Relaxed structures: Fm-3m MgO(100) on F-43m YNiSb(110)

10 cells of MgO(100) on 3 of YNiSb(110), with [01-3] along [001]; the film is strained by +1.2% and −4.6% in the plane and +1.2% along its normal. The learned potential PET-MAD placed the film on the substrate, for up to three pairs of terminations. DFT then relaxed up to 6 Å on each side of the interface, with the rest of the substrate held and the rest of the film rigid, and the same atoms of each slab alone.

The interface (90 Mg, 30 Ni, 90 O, 30 Sb and 30 Y atoms), relaxed in r2SCAN+rVV10:
270
Lattice="0 6.312 0 -13.3898 0 0 0 0 53.76" pbc="T T F"
Sb -11.158 0.065 6.827
Sb -6.695 0.065 6.827
Sb -2.231 0.065 6.827
Y -11.161 3.201 6.887
Y -6.698 3.201 6.887
Y -2.234 3.201 6.887
Ni -8.93 1.512 7.078
Ni -4.467 1.512 7.078
Ni -0.003 1.512 7.078
Sb -8.929 3.168 9.113
Sb -4.465 3.168 9.113
Sb -0.002 3.168 9.113
Ni -11.158 4.711 9.13
Ni -6.695 4.711 9.13
Ni -2.232 4.711 9.13
Y -8.926 6.306 9.136
Y -4.463 6.306 9.136
Y 0 6.306 9.136
Sb -11.158 0 11.363
Sb -6.695 0 11.363
Sb -2.232 0 11.363
Ni -8.927 1.578 11.363
Ni -4.463 1.578 11.363
Ni 0 1.578 11.363
Y -11.158 3.156 11.363
Y -6.695 3.156 11.363
Y -2.232 3.156 11.363
Y -8.927 0 13.594
Y -4.463 0 13.594
Y 0 0 13.594
Sb -8.927 3.156 13.594
Sb -4.463 3.156 13.594
Sb 0 3.156 13.594
Ni -11.158 4.734 13.594
Ni -6.695 4.734 13.594
Ni -2.232 4.734 13.594
Sb -11.158 0 15.826
Sb -6.695 0 15.826
Sb -2.232 0 15.826
Ni -8.927 1.578 15.826
Ni -4.463 1.578 15.826
Ni 0 1.578 15.826
Y -11.158 3.156 15.826
Y -6.695 3.156 15.826
Y -2.232 3.156 15.826
Y -8.927 0 18.057
Y -4.463 0 18.057
Y 0 0 18.057
Sb -8.927 3.156 18.057
Sb -4.463 3.156 18.057
Sb 0 3.156 18.057
Ni -11.158 4.734 18.057
Ni -6.695 4.734 18.057
Ni -2.232 4.734 18.057
Sb -11.158 0 20.289
Sb -6.695 0 20.289
Sb -2.232 0 20.289
Ni -8.927 1.578 20.289
Ni -4.463 1.578 20.289
Ni 0 1.578 20.289
Y -11.158 3.156 20.289
Y -6.695 3.156 20.289
Y -2.232 3.156 20.289
Y -0.007 0.003 22.548
Sb -4.456 3.138 22.499
Sb -8.941 3.157 22.499
Sb 0 3.158 22.512
Ni -6.697 4.746 22.487
Ni -2.225 4.742 22.503
Ni -11.168 4.75 22.505
Y -8.938 6.306 22.534
Y -4.451 6.292 22.518
Sb -6.655 0.022 24.749
Ni -8.935 1.541 24.737
Ni -4.456 1.506 24.733
Ni -0.018 1.57 24.747
Y -6.694 3.135 24.678
Y -2.245 3.169 24.725
Sb -2.254 0.035 24.819
Sb -11.191 0.076 24.825
Y -11.159 3.209 24.754
Ni -6.705 4.666 26.707
Ni -2.244 4.701 26.847
Ni -11.147 4.785 26.831
Y -8.854 0.086 26.949
Sb -4.509 3.074 26.912
Sb -8.909 3.244 26.937
Sb 0.001 3.323 26.92
Y -0.103 0.188 27.157
Y -4.489 6.162 27.159
O -0.392 0.587 29.483
O -4.493 5.803 29.484
Mg -1.105 2.576 29.779
Mg -3.799 3.802 29.804
Mg -2.441 0.035 29.905
O -7.195 0.667 29.899
Mg -5.165 1.38 29.948
Mg -7.855 2.578 29.876
Mg -10.497 3.8 29.896
Mg -6.544 5.079 29.894
Mg -11.797 1.302 29.999
O -3.085 1.912 29.986
O -5.835 3.234 30.04
O -8.52 4.483 30.042
O -1.806 4.467 29.974
Mg -13.149 5.011 30.005
O -11.17 5.705 29.973
O -9.845 1.894 30.05
O -12.495 3.152 30.084
Mg -9.19 0.029 30.167
Mg -3.123 1.945 32.041
O -2.464 0.032 32.053
Mg -7.146 0.681 32.1
O -11.872 1.263 32.122
O -5.132 1.283 32.058
Mg -9.832 1.947 32.129
O -1.122 2.531 32.092
O -7.82 2.555 32.126
Mg -12.515 3.177 32.108
Mg -5.819 3.209 32.071
O -10.509 3.822 32.149
O -3.813 3.852 32.066
Mg -8.491 4.437 32.117
Mg -1.811 4.431 32.053
O -13.202 5.103 32.094
O -6.461 5.118 32.093
Mg -11.183 5.694 32.133
O -9.165 0.035 32.169
Mg -0.47 0.667 32.195
Mg -4.476 5.718 32.159
Mg -9.161 0.035 34.243
Mg -2.475 0.035 34.234
O -7.143 0.671 34.239
O -0.474 0.662 34.248
Mg -11.839 1.297 34.245
Mg -5.145 1.307 34.227
O -9.839 1.927 34.248
O -3.141 1.928 34.215
Mg -7.82 2.56 34.231
Mg -1.14 2.565 34.23
O -12.524 3.187 34.236
O -5.806 3.197 34.223
Mg -10.503 3.823 34.239
Mg -3.807 3.819 34.22
O -8.486 4.454 34.245
O -1.806 4.455 34.221
Mg -13.188 5.076 34.241
Mg -6.488 5.087 34.231
O -11.185 5.713 34.248
O -4.47 5.722 34.233
O -9.166 0.036 36.358
O -2.471 0.036 36.358
Mg -7.157 0.667 36.358
Mg -0.463 0.667 36.358
O -11.844 1.299 36.358
O -5.149 1.299 36.358
Mg -9.835 1.93 36.358
Mg -3.141 1.93 36.358
O -7.827 2.561 36.358
O -1.132 2.561 36.358
Mg -12.513 3.192 36.358
Mg -5.819 3.192 36.358
O -10.505 3.823 36.358
O -3.81 3.823 36.358
Mg -8.496 4.455 36.358
Mg -1.802 4.455 36.358
O -13.183 5.086 36.358
O -6.488 5.086 36.358
Mg -11.174 5.717 36.358
Mg -4.479 5.717 36.358
Mg -9.166 0.036 38.476
Mg -2.471 0.036 38.476
O -7.157 0.667 38.476
O -0.463 0.667 38.476
Mg -11.844 1.299 38.476
Mg -5.149 1.299 38.476
O -9.835 1.93 38.476
O -3.141 1.93 38.476
Mg -7.827 2.561 38.476
Mg -1.132 2.561 38.476
O -12.513 3.192 38.476
O -5.819 3.192 38.476
Mg -10.505 3.823 38.476
Mg -3.81 3.823 38.476
O -8.496 4.455 38.476
O -1.802 4.455 38.476
Mg -13.183 5.086 38.476
Mg -6.488 5.086 38.476
O -11.174 5.717 38.476
O -4.479 5.717 38.476
O -9.166 0.036 40.594
O -2.471 0.036 40.594
Mg -7.157 0.667 40.594
Mg -0.463 0.667 40.594
O -11.844 1.299 40.594
O -5.149 1.299 40.594
Mg -9.835 1.93 40.594
Mg -3.141 1.93 40.594
O -7.827 2.561 40.594
O -1.132 2.561 40.594
Mg -12.513 3.192 40.594
Mg -5.819 3.192 40.594
O -10.505 3.823 40.594
O -3.81 3.823 40.594
Mg -8.496 4.455 40.594
Mg -1.802 4.455 40.594
O -13.183 5.086 40.594
O -6.488 5.086 40.594
Mg -11.174 5.717 40.594
Mg -4.479 5.717 40.594
Mg -9.167 0.036 42.715
Mg -2.472 0.036 42.715
O -7.159 0.667 42.696
O -0.464 0.667 42.696
Mg -11.845 1.298 42.715
Mg -5.15 1.298 42.715
O -9.837 1.929 42.696
O -3.142 1.929 42.696
Mg -7.828 2.56 42.715
Mg -1.133 2.56 42.715
O -12.515 3.192 42.696
O -5.82 3.192 42.696
Mg -10.506 3.823 42.715
Mg -3.811 3.823 42.715
O -8.498 4.454 42.696
O -1.803 4.454 42.696
Mg -13.184 5.085 42.715
Mg -6.489 5.085 42.715
O -11.176 5.717 42.696
O -4.481 5.717 42.696
O -9.168 0.036 44.81
O -2.473 0.036 44.81
Mg -7.157 0.668 44.828
Mg -0.463 0.668 44.828
O -11.845 1.298 44.81
O -5.151 1.298 44.81
Mg -9.835 1.93 44.828
Mg -3.141 1.93 44.828
O -7.829 2.561 44.81
O -1.134 2.561 44.81
Mg -12.513 3.192 44.828
Mg -5.819 3.192 44.828
O -10.507 3.823 44.81
O -3.812 3.823 44.81
Mg -8.496 4.455 44.828
Mg -1.802 4.455 44.828
O -13.185 5.086 44.81
O -6.49 5.086 44.81
Mg -11.174 5.717 44.828
Mg -4.479 5.717 44.828
Mg -9.166 0.037 46.938
Mg -2.471 0.037 46.938
Mg -11.844 1.299 46.938
Mg -5.149 1.299 46.938
Mg -7.827 2.561 46.938
Mg -1.132 2.561 46.938
Mg -10.505 3.824 46.938
Mg -3.81 3.824 46.938
Mg -13.183 5.086 46.938
Mg -6.488 5.086 46.938
O -7.158 0.668 46.95
O -0.463 0.668 46.95
O -9.836 1.93 46.95
O -3.141 1.93 46.95
O -12.514 3.193 46.95
O -5.819 3.193 46.95
O -8.497 4.455 46.95
O -1.802 4.455 46.95
O -11.175 5.717 46.95
O -4.48 5.717 46.95

The strained slab of Fm-3m MgO(100) alone (90 Mg and 90 O atoms), relaxed in r2SCAN+rVV10:
180
Lattice="0 6.312 0 -13.3898 0 0 0 0 30.24" pbc="T T F"
Mg -9.174 0.046 6.647
Mg -2.479 0.046 6.647
O -7.165 0.677 6.608
O -0.471 0.677 6.608
Mg -11.852 1.308 6.647
Mg -5.157 1.308 6.647
O -9.843 1.939 6.608
O -3.148 1.939 6.608
Mg -7.835 2.57 6.647
Mg -1.14 2.57 6.647
O -12.521 3.202 6.608
O -5.826 3.202 6.608
Mg -10.513 3.833 6.647
Mg -3.818 3.833 6.647
O -8.504 4.464 6.608
O -1.81 4.464 6.608
Mg -13.191 5.095 6.647
Mg -6.496 5.095 6.647
O -11.182 5.726 6.608
O -4.487 5.726 6.608
O -9.174 0.046 8.758
O -2.479 0.046 8.758
Mg -7.165 0.677 8.751
Mg -0.471 0.677 8.751
O -11.852 1.308 8.758
O -5.157 1.308 8.758
Mg -9.843 1.939 8.751
Mg -3.148 1.939 8.751
O -7.835 2.57 8.758
O -1.14 2.57 8.758
Mg -12.521 3.202 8.751
Mg -5.826 3.202 8.751
O -10.513 3.833 8.758
O -3.818 3.833 8.758
Mg -8.504 4.464 8.751
Mg -1.809 4.464 8.751
O -13.191 5.095 8.758
O -6.496 5.095 8.758
Mg -11.182 5.726 8.751
Mg -4.487 5.726 8.751
Mg -9.174 0.046 10.879
Mg -2.479 0.046 10.879
O -7.165 0.677 10.878
O -0.471 0.677 10.878
Mg -11.852 1.308 10.879
Mg -5.157 1.308 10.879
O -9.843 1.939 10.878
O -3.148 1.939 10.878
Mg -7.835 2.57 10.879
Mg -1.14 2.57 10.879
O -12.521 3.202 10.878
O -5.826 3.202 10.878
Mg -10.513 3.833 10.879
Mg -3.818 3.833 10.879
O -8.504 4.464 10.878
O -1.809 4.464 10.878
Mg -13.191 5.095 10.879
Mg -6.496 5.095 10.879
O -11.182 5.726 10.878
O -4.487 5.726 10.878
O -9.174 0.045 13.002
O -2.479 0.045 13.002
Mg -7.165 0.677 13.002
Mg -0.47 0.677 13.002
O -11.852 1.308 13.002
O -5.157 1.308 13.002
Mg -9.843 1.939 13.002
Mg -3.148 1.939 13.002
O -7.835 2.57 13.002
O -1.14 2.57 13.002
Mg -12.521 3.201 13.002
Mg -5.826 3.201 13.002
O -10.513 3.833 13.002
O -3.818 3.833 13.002
Mg -8.504 4.464 13.002
Mg -1.809 4.464 13.002
O -13.191 5.095 13.002
O -6.496 5.095 13.002
Mg -11.182 5.726 13.002
Mg -4.487 5.726 13.002
Mg -9.174 0.045 15.12
Mg -2.479 0.045 15.12
O -7.165 0.677 15.12
O -0.47 0.677 15.12
Mg -11.852 1.308 15.12
Mg -5.157 1.308 15.12
O -9.843 1.939 15.12
O -3.148 1.939 15.12
Mg -7.835 2.57 15.12
Mg -1.14 2.57 15.12
O -12.521 3.201 15.12
O -5.826 3.201 15.12
Mg -10.513 3.833 15.12
Mg -3.818 3.833 15.12
O -8.504 4.464 15.12
O -1.809 4.464 15.12
Mg -13.191 5.095 15.12
Mg -6.496 5.095 15.12
O -11.182 5.726 15.12
O -4.487 5.726 15.12
O -9.174 0.045 17.238
O -2.479 0.045 17.238
Mg -7.165 0.677 17.238
Mg -0.47 0.677 17.238
O -11.852 1.308 17.238
O -5.157 1.308 17.238
Mg -9.843 1.939 17.238
Mg -3.148 1.939 17.238
O -7.835 2.57 17.238
O -1.14 2.57 17.238
Mg -12.521 3.201 17.238
Mg -5.826 3.201 17.238
O -10.513 3.833 17.238
O -3.818 3.833 17.238
Mg -8.504 4.464 17.238
Mg -1.809 4.464 17.238
O -13.191 5.095 17.238
O -6.496 5.095 17.238
Mg -11.182 5.726 17.238
Mg -4.487 5.726 17.238
O -7.167 0.676 19.34
O -0.472 0.676 19.34
O -9.845 1.939 19.34
O -3.15 1.939 19.34
O -12.522 3.201 19.34
O -5.828 3.201 19.34
O -8.505 4.464 19.34
O -1.811 4.464 19.34
O -11.183 5.726 19.34
O -4.489 5.726 19.34
Mg -9.175 0.045 19.359
Mg -2.48 0.045 19.359
Mg -11.853 1.307 19.359
Mg -5.158 1.307 19.359
Mg -7.836 2.57 19.359
Mg -1.141 2.57 19.359
Mg -10.514 3.832 19.359
Mg -3.819 3.832 19.359
Mg -13.192 5.095 19.359
Mg -6.497 5.095 19.359
O -9.175 0.045 21.454
O -2.481 0.045 21.454
Mg -7.165 0.677 21.472
Mg -0.47 0.677 21.472
O -11.853 1.308 21.454
O -5.159 1.308 21.454
Mg -9.843 1.939 21.472
Mg -3.148 1.939 21.472
O -7.836 2.57 21.454
O -1.142 2.57 21.454
Mg -12.521 3.202 21.472
Mg -5.826 3.202 21.472
O -10.514 3.833 21.454
O -3.82 3.833 21.454
Mg -8.504 4.464 21.472
Mg -1.809 4.464 21.472
O -13.192 5.095 21.454
O -6.497 5.095 21.454
Mg -11.182 5.726 21.472
Mg -4.487 5.726 21.472
Mg -9.174 0.046 23.582
Mg -2.479 0.046 23.582
O -7.166 0.677 23.595
O -0.471 0.677 23.595
Mg -11.852 1.308 23.582
Mg -5.157 1.308 23.582
O -9.844 1.939 23.595
O -3.149 1.939 23.595
Mg -7.835 2.571 23.582
Mg -1.14 2.571 23.582
O -12.522 3.202 23.595
O -5.827 3.202 23.595
Mg -10.513 3.833 23.582
Mg -3.818 3.833 23.582
O -8.505 4.464 23.595
O -1.81 4.464 23.595
Mg -13.191 5.096 23.582
Mg -6.496 5.096 23.582
O -11.183 5.727 23.595
O -4.488 5.727 23.595
